Relaxed crystal structures

GaIBr2 (C2/m), relaxed in r2SCAN+D4:
{"group": "C2/m", "cell": {"a": 12.774, "b": 7.634, "c": 7.61, "beta": 124.68}, "sites": [["Ga", "4i", 0.154, 0, 0.2247], ["I", "4i", 0.1922, 0, 0.5823], ["Br", "4g", 0, 0.2321, 0], ["Br", "4i", 0.3166, 0, 0.183]]}

HgIBr (Cmc21), relaxed in r2SCAN+D4:
{"group": "Cmc2_1", "cell": {"a": 4.704, "b": 7.211, "c": 13.15}, "sites": [["Hg", "4a", 0, 0.34, 0], ["Br", "4a", 0, 0.0841, 0.127], ["I", "4a", 0, 0.608, 0.8635]]}

HgIBr (Cmc21), relaxed in rev-vdW-DF2:
{"group": "Cmc2_1", "cell": {"a": 4.576, "b": 7.309, "c": 12.99}, "sites": [["Hg", "4a", 0, 0.3429, 0], ["Br", "4a", 0, 0.09, 0.1317], ["I", "4a", 0, 0.6105, 0.8606]]}

Hg2IBr (I4mm), relaxed in r2SCAN+D4:
{"group": "I4mm", "cell": {"a": 4.837, "c": 11.489}, "sites": [["Hg", "2a", 0, 0, 0.1136], ["Hg", "2a", 0, 0, 0.8876], ["Br", "2a", 0, 0, 0.3394], ["I", "2a", 0, 0, 0.6497]]}

HgIBr (P213), relaxed in r2SCAN+D4:
{"group": "P2_13", "cell": {"a": 7.787}, "sites": [["Hg", "4a", 0.0041, 0.0041, 0.0041], ["Br", "4a", 0.1856, 0.1856, 0.1856], ["I", "4a", 0.8117, 0.8117, 0.8117]]}

HgIBr (Cm), relaxed in r2SCAN+D4:
{"group": "Cm", "cell": {"a": 7.161, "b": 4.73, "c": 6.76, "beta": 101.61}, "sites": [["Hg", "2a", 0, 0, 0], ["Br", "2a", 0.3086, 0, 0.249], ["I", "2a", 0.6757, 0, 0.7314]]}

HgIBr (Pmn21), relaxed in r2SCAN+D4:
{"group": "Pmn2_1", "cell": {"a": 6.118, "b": 5.805, "c": 6.334}, "sites": [["Hg", "2a", 0, 0.2605, 0], ["Br", "2a", 0, 0.5546, 0.2786], ["I", "2a", 0, 0.9536, 0.6996]]}

HgIBr (I41md), relaxed in r2SCAN+D4:
{"group": "I4_1md", "cell": {"a": 6.709, "c": 10.325}, "sites": [["Hg", "4a", 0, 0, 0], ["Br", "4a", 0, 0, 0.2406], ["I", "4a", 0, 0, 0.7442]]}

HgIBr (Pnma), relaxed in r2SCAN+D4:
{"group": "Pnma", "cell": {"a": 14.437, "b": 7.042, "c": 4.312}, "sites": [["Hg", "4c", 0.1605, 0.25, 0.0529], ["Br", "4c", 1.0305, 0.25, 0.6828], ["I", "4c", 0.3117, 0.25, 0.3909]]}

HgIBr (Pnma), relaxed in r2SCAN+D4:
{"group": "Pnma", "cell": {"a": 15.503, "b": 6.646, "c": 4.317}, "sites": [["Hg", "4c", 0.1708, 0.25, 0.1228], ["I", "4c", 0.0448, 0.25, 0.7164], ["Br", "4c", 0.3033, 0.25, 0.4484]]}

HgIBr (P21/m), relaxed in r2SCAN+D4:
{"group": "P2_1/m", "cell": {"a": 7.501, "b": 6.972, "c": 4.257, "beta": 91.7}, "sites": [["Hg", "2e", 0.8663, 0.25, 0.1959], ["I", "2e", 0.1636, 0.25, 0.8762], ["Br", "2e", 0.627, 0.25, 0.5859]]}

Au2IBr (C2/m), relaxed in r2SCAN+D4:
{"group": "C2/m", "cell": {"a": 11.395, "b": 13.247, "c": 4.344, "beta": 130.48}, "sites": [["Au", "8j", 0.119, 0.1511, -0.0533], ["I", "4i", 0.2651, 0, -0.0324], ["Br", "4g", 0, 0.2985, 0]]}

HgIBr (Pnma), relaxed in rev-vdW-DF2:
{"group": "Pnma", "cell": {"a": 14.189, "b": 7.008, "c": 4.329}, "sites": [["Hg", "4c", 0.1605, 0.25, 0.0472], ["Br", "4c", 0.027, 0.25, 0.6733], ["I", "4c", 0.3147, 0.25, 0.3933]]}
